Relaxed structures: R-3m B(01-12) on P-3m1 Pr2O2Se(0001)

3 cells of B(01-12) on 5 of Pr2O2Se(0001), with [20-2-1] along [1-100]; the film is strained by −0.2% and −4.9% in the plane and +1.0% along its normal. The learned potential PET-MAD placed the film on the substrate, for up to three pairs of terminations. DFT then relaxed up to 6 Å on each side of the interface, with the rest of the substrate held and the rest of the film rigid, and the same atoms of each slab alone.

The interface (B180O30Pr30Se15), relaxed in r2SCAN+rVV10:
255
Lattice="0 6.9774 0 -10.071 -3.4887 0 0 0 51.2" pbc="T T F"
O -6.044 -1.165 6.642
O -8.059 2.324 6.642
O -4.03 2.324 6.642
O -0.002 2.324 6.642
O -2.016 5.813 6.642
Pr -8.06 -2.326 7.204
Pr -6.045 1.163 7.204
Pr -2.017 1.163 7.204
Pr -4.031 4.651 7.204
Pr -0.003 4.651 7.204
Se -8.058 0.003 9.298
Se -4.029 0.003 9.298
Se -0.001 0.003 9.298
Se -6.044 3.492 9.298
Se -2.015 3.492 9.298
Pr -6.043 -1.163 11.389
Pr -8.057 2.326 11.389
Pr -4.028 2.326 11.389
Pr 0 2.326 11.389
Pr -2.014 5.814 11.389
O -8.057 -2.326 12.004
O -6.043 1.163 12.004
O -2.014 1.163 12.004
O -4.028 4.652 12.004
O 0 4.652 12.004
O -6.043 -1.163 13.781
O -8.057 2.326 13.781
O -4.028 2.326 13.781
O 0 2.326 13.781
O -2.014 5.814 13.781
Pr -8.057 -2.326 14.395
Pr -6.043 1.163 14.395
Pr -2.014 1.163 14.395
Pr -4.028 4.652 14.395
Pr 0 4.652 14.395
Se -8.057 0 16.433
Se -4.028 0 16.433
Se 0 0 16.433
Se -6.043 3.489 16.433
Se -2.014 3.489 16.433
Pr -6.043 -1.163 18.471
Pr -8.057 2.326 18.471
Pr -4.028 2.326 18.471
Pr 0 2.326 18.471
Pr -2.014 5.814 18.471
O -8.057 -2.326 19.085
O -6.043 1.163 19.085
O -2.014 1.163 19.085
O -4.028 4.652 19.085
O 0 4.652 19.085
O -6.043 -1.163 20.862
O -8.057 2.326 20.862
O -4.028 2.326 20.862
O 0 2.326 20.862
O -2.014 5.814 20.862
Pr -8.03 -2.335 21.491
Pr -2.026 1.142 21.47
Pr -10.058 1.157 21.456
Pr -6.038 1.198 21.49
Pr -4.058 4.656 21.497
Se -7.963 0.094 23.546
Se -10.056 3.391 23.539
Se -1.992 3.419 23.452
Se -4.127 0.094 23.573
Se -6.063 3.533 23.554
Pr -9.962 -1.134 25.269
Pr -2.301 5.661 25.439
Pr -8.044 2.473 25.573
Pr -3.633 2.265 25.777
Pr -6.007 -0.566 25.959
O -1.599 0.899 26.053
O -4.557 4.551 26.16
O -5.918 1.754 26.454
O -1.255 3.6 26.623
O -8.306 -2.414 26.983
B -8.594 0.492 27.311
B -1.929 0.619 27.431
B -5.161 4.21 27.403
B -5.859 2.583 27.624
B -3.631 0.17 27.722
B -0.314 3.631 27.687
B -8.88 -1.18 27.839
B -7.083 3.984 27.795
B -2.382 5.97 27.858
B -9.709 1.668 28.355
B -6.265 -1.671 28.547
B -7.509 -0.363 28.516
B -3.005 1.714 28.453
B -4.258 3.067 28.468
B -0.853 6.519 28.462
B -8.038 1.299 28.801
B -1.266 1.255 28.876
B -7.025 2.561 28.926
B -4.641 4.766 28.934
B -3.591 -1.022 29.019
B -0.165 2.405 28.972
B -4 0.639 29.428
B -5.381 2.117 29.412
B -0.604 4.079 29.413
B -8.601 -1.379 29.535
B -7.314 4.204 29.505
B -1.952 5.578 29.48
B -7.98 0.149 30.134
B -1.274 0.083 30.131
B -9.209 1.341 30.078
B -2.482 1.323 30.114
B -4.66 3.55 30.138
B -5.814 4.818 30.176
B -9.629 -0.348 30.465
B -2.938 -0.347 30.495
B -6.317 3.14 30.476
B -5.239 0.695 30.938
B -1.876 4.169 30.926
B -8.603 -2.782 30.96
B -5.672 -0.985 31.328
B -6.887 0.263 31.333
B -0.186 0.259 31.333
B -9.054 2.503 31.283
B -2.319 2.488 31.301
B -3.535 3.718 31.319
B -9.579 -1.743 31.989
B -4.184 -0.303 31.972
B -6.216 1.741 31.978
B -7.552 3.179 31.961
B -0.823 3.18 31.962
B -2.861 5.217 31.967
B -7.918 -2.127 32.412
B -4.561 1.362 32.412
B -1.204 4.851 32.412
B -6.841 -0.934 32.574
B -3.485 2.554 32.574
B -0.128 6.043 32.574
B -5.195 -1.312 33.013
B -7.219 0.736 33.011
B -0.505 0.736 33.011
B -8.552 2.177 33.013
B -1.838 2.177 33.013
B -3.862 4.225 33.011
B -9.07 -2.065 33.677
B -4.518 0.181 33.657
B -5.713 1.424 33.677
B -7.875 3.669 33.657
B -1.161 3.669 33.657
B -2.356 4.912 33.677
B -6.164 -0.266 34.044
B -9.521 3.222 34.044
B -2.807 3.222 34.044
B -8.502 0.788 34.488
B -1.788 0.788 34.488
B -5.145 4.277 34.488
B -8.953 -0.898 34.856
B -3.429 0.339 34.869
B -5.596 2.591 34.856
B -6.786 3.828 34.869
B -0.072 3.828 34.869
B -2.239 6.08 34.856
B -6.114 -1.657 35.516
B -7.448 -0.213 35.516
B -0.734 -0.213 35.516
B -9.471 1.832 35.516
B -2.757 1.832 35.516
B -4.091 3.276 35.516
B -7.825 1.458 35.957
B -1.111 1.458 35.957
B -4.468 4.947 35.957
B -3.392 -0.838 36.119
B -6.749 2.651 36.119
B -0.035 2.651 36.119
B -8.459 -1.215 36.559
B -3.769 0.833 36.557
B -5.102 2.273 36.559
B -7.127 4.321 36.557
B -0.412 4.321 36.557
B -1.745 5.762 36.559
B -7.782 0.277 37.203
B -1.068 0.277 37.203
B -8.977 1.52 37.223
B -2.263 1.52 37.223
B -4.425 3.766 37.203
B -5.62 5.009 37.223
B -9.428 -0.17 37.59
B -2.714 -0.17 37.59
B -6.071 3.319 37.59
B -8.409 -2.604 38.034
B -5.052 0.885 38.034
B -1.695 4.373 38.034
B -10.05 -3.053 38.414
B -5.503 -0.801 38.402
B -6.693 0.435 38.414
B -8.86 2.687 38.402
B -2.146 2.687 38.402
B -3.336 3.924 38.414
B -9.378 -1.56 39.062
B -3.998 -0.116 39.062
B -6.021 1.928 39.062
B -7.356 3.373 39.062
B -0.641 3.373 39.062
B -2.664 5.417 39.062
B -7.732 -1.934 39.503
B -4.375 1.555 39.503
B -1.018 5.044 39.503
B -6.656 -0.741 39.665
B -10.013 2.747 39.665
B -3.299 2.747 39.665
B -5.009 -1.119 40.104
B -7.034 0.929 40.102
B -0.32 0.929 40.102
B -8.366 2.37 40.104
B -1.652 2.37 40.104
B -3.677 4.418 40.102
B -4.316 0.386 40.737
B -7.673 3.875 40.737
B -0.959 3.875 40.737
B -8.877 -1.852 40.753
B -5.52 1.637 40.753
B -2.163 5.125 40.753
B -5.959 -0.04 41.133
B -9.316 3.448 41.133
B -2.602 3.448 41.133
B -8.291 0.991 41.558
B -1.577 0.991 41.558
B -4.934 4.479 41.558
B -8.729 -0.677 41.931
B -2.015 -0.676 41.931
B -9.93 0.558 41.944
B -3.216 0.558 41.944
B -5.372 2.812 41.931
B -6.573 4.046 41.944
B -5.921 -1.435 42.57
B -7.211 -0.012 42.569
B -0.497 -0.012 42.569
B -9.278 2.054 42.57
B -2.564 2.054 42.57
B -3.854 3.476 42.569
B -7.609 1.671 43.032
B -0.895 1.671 43.032
B -4.252 5.16 43.032
B -9.917 -0.639 43.17
B -3.203 -0.639 43.17
B -6.56 2.85 43.17
B -7.042 -2.418 43.622
B -8.218 -1.13 43.623
B -3.684 1.071 43.622
B -4.861 2.359 43.623
B -0.328 4.559 43.622
B -1.504 5.847 43.623
B -7.691 0.427 44.16
B -0.976 0.427 44.16
B -8.838 1.574 44.164
B -2.124 1.574 44.164
B -4.333 3.916 44.16
B -5.481 5.063 44.164
B -9.219 0.052 44.541
B -2.505 0.052 44.541
B -5.862 3.54 44.541

The strained slab of R-3m B(01-12) alone (B180), relaxed in r2SCAN+rVV10:
180
Lattice="0 6.9774 0 -10.071 -3.4887 0 0 0 30.24" pbc="T T F"
B -8.686 0.633 6.605
B -1.972 0.633 6.605
B -5.329 4.121 6.605
B -9.062 -0.869 6.953
B -3.483 0.26 6.953
B -5.705 2.619 6.953
B -6.84 3.749 6.953
B -0.126 3.748 6.953
B -2.349 6.108 6.953
B -6.317 -1.677 7.536
B -7.509 -0.378 7.534
B -9.674 1.812 7.536
B -2.96 1.812 7.536
B -4.152 3.111 7.534
B -0.795 6.599 7.534
B -7.98 1.336 7.973
B -1.266 1.336 7.973
B -4.623 4.824 7.973
B -3.576 -0.984 8.093
B -6.933 2.505 8.093
B -0.219 2.505 8.093
B -8.63 -1.368 8.564
B -3.969 0.697 8.561
B -5.274 2.121 8.564
B -7.326 4.186 8.561
B -0.612 4.186 8.561
B -1.917 5.61 8.564
B -7.982 0.13 9.21
B -1.268 0.13 9.21
B -9.175 1.356 9.223
B -2.461 1.356 9.223
B -4.625 3.619 9.21
B -5.818 4.845 9.223
B -9.622 -0.309 9.58
B -2.908 -0.309 9.58
B -6.265 3.18 9.58
B -8.581 -2.764 10.027
B -5.224 0.724 10.027
B -1.867 4.213 10.027
B -5.666 -0.957 10.396
B -6.876 0.282 10.409
B -0.162 0.282 10.409
B -9.023 2.531 10.396
B -2.309 2.531 10.396
B -3.519 3.77 10.409
B -9.558 -1.715 11.057
B -4.171 -0.268 11.052
B -6.201 1.774 11.057
B -7.528 3.221 11.052
B -0.814 3.221 11.052
B -2.844 5.263 11.057
B -7.903 -2.09 11.495
B -4.546 1.399 11.495
B -1.189 4.888 11.495
B -6.827 -0.897 11.657
B -3.47 2.591 11.657
B -0.113 6.08 11.657
B -5.181 -1.275 12.096
B -7.205 0.773 12.094
B -0.491 0.773 12.094
B -8.537 2.214 12.096
B -1.823 2.214 12.096
B -3.848 4.262 12.094
B -4.504 0.218 12.741
B -7.861 3.707 12.741
B -1.147 3.707 12.741
B -9.056 -2.028 12.761
B -5.699 1.461 12.761
B -2.342 4.949 12.761
B -6.149 -0.229 13.127
B -9.507 3.259 13.127
B -2.792 3.26 13.127
B -8.488 0.825 13.571
B -1.774 0.825 13.571
B -5.13 4.314 13.571
B -8.939 -0.861 13.939
B -5.582 2.628 13.939
B -2.225 6.117 13.939
B -3.414 0.376 13.952
B -6.771 3.865 13.952
B -0.057 3.865 13.952
B -6.1 -1.62 14.599
B -7.434 -0.175 14.599
B -0.72 -0.175 14.599
B -9.457 1.869 14.599
B -2.743 1.869 14.599
B -4.077 3.313 14.599
B -7.81 1.496 15.041
B -1.097 1.496 15.041
B -4.454 4.984 15.041
B -3.377 -0.801 15.202
B -6.734 2.688 15.202
B -0.02 2.688 15.202
B -8.445 -1.178 15.642
B -3.755 0.87 15.64
B -5.088 2.311 15.642
B -7.112 4.358 15.64
B -0.398 4.358 15.64
B -1.731 5.799 15.642
B -5.606 -1.931 16.306
B -7.768 0.314 16.286
B -1.054 0.314 16.286
B -8.963 1.557 16.306
B -2.249 1.557 16.306
B -4.411 3.803 16.286
B -9.414 -0.133 16.673
B -2.7 -0.133 16.673
B -6.057 3.356 16.673
B -8.395 -2.567 17.117
B -5.038 0.922 17.117
B -1.681 4.41 17.117
B -10.036 -3.016 17.497
B -5.489 -0.764 17.485
B -6.678 0.473 17.497
B -8.846 2.725 17.485
B -2.132 2.725 17.485
B -3.321 3.961 17.497
B -9.364 -1.523 18.145
B -3.984 -0.079 18.145
B -6.007 1.966 18.145
B -7.341 3.41 18.145
B -0.627 3.41 18.145
B -2.65 5.454 18.145
B -7.718 -1.897 18.586
B -4.361 1.592 18.586
B -1.004 5.081 18.586
B -6.641 -0.704 18.748
B -9.998 2.785 18.748
B -3.284 2.784 18.748
B -4.995 -1.082 19.187
B -7.019 0.966 19.185
B -0.305 0.966 19.185
B -8.352 2.407 19.187
B -1.638 2.407 19.187
B -3.662 4.455 19.185
B -8.862 -1.815 19.836
B -4.301 0.424 19.82
B -5.505 1.674 19.836
B -7.658 3.912 19.82
B -0.944 3.912 19.82
B -2.148 5.163 19.836
B -5.945 -0.003 20.216
B -9.302 3.486 20.216
B -2.588 3.486 20.216
B -8.277 1.028 20.641
B -1.563 1.028 20.641
B -4.92 4.517 20.641
B -8.715 -0.639 21.014
B -2.001 -0.639 21.014
B -9.915 0.595 21.027
B -3.201 0.595 21.027
B -5.358 2.849 21.014
B -6.558 4.084 21.027
B -5.907 -1.398 21.654
B -7.197 0.025 21.652
B -0.483 0.025 21.652
B -9.264 2.091 21.654
B -2.55 2.091 21.654
B -3.84 3.514 21.652
B -7.595 1.708 22.115
B -0.881 1.708 22.115
B -4.238 5.197 22.115
B -9.903 -0.602 22.253
B -3.189 -0.602 22.253
B -6.546 2.887 22.253
B -7.027 -2.381 22.705
B -8.204 -1.093 22.706
B -3.67 1.108 22.705
B -4.847 2.396 22.706
B -0.313 4.597 22.705
B -1.49 5.885 22.706
B -5.466 -1.877 23.247
B -7.676 0.464 23.243
B -0.962 0.464 23.243
B -8.823 1.611 23.247
B -2.109 1.611 23.247
B -4.319 3.953 23.243
B -9.205 0.089 23.624
B -2.491 0.089 23.624
B -5.848 3.578 23.624
